Relaxed crystal structures

CdTiNb2O8 (P2), relaxed in r2SCAN:
{"group": "P2", "cell": {"a": 4.789, "b": 5.781, "c": 5.098, "beta": 92.09}, "sites": [["Cd", "1a", 0, 0, 0], ["Ti", "1c", 0.5, 0.4767, 0], ["Nb", "1b", 0, 0.6122, 0.5], ["Nb", "1d", 0.5, 0.1142, 0.5], ["O", "2e", 0.2337, 0.9062, 0.3678], ["O", "2e", 0.2422, 0.669, 0.819], ["O", "2e", 0.2519, 0.425, 0.3146], ["O", "2e", 0.3129, 0.213, 0.8062]]}
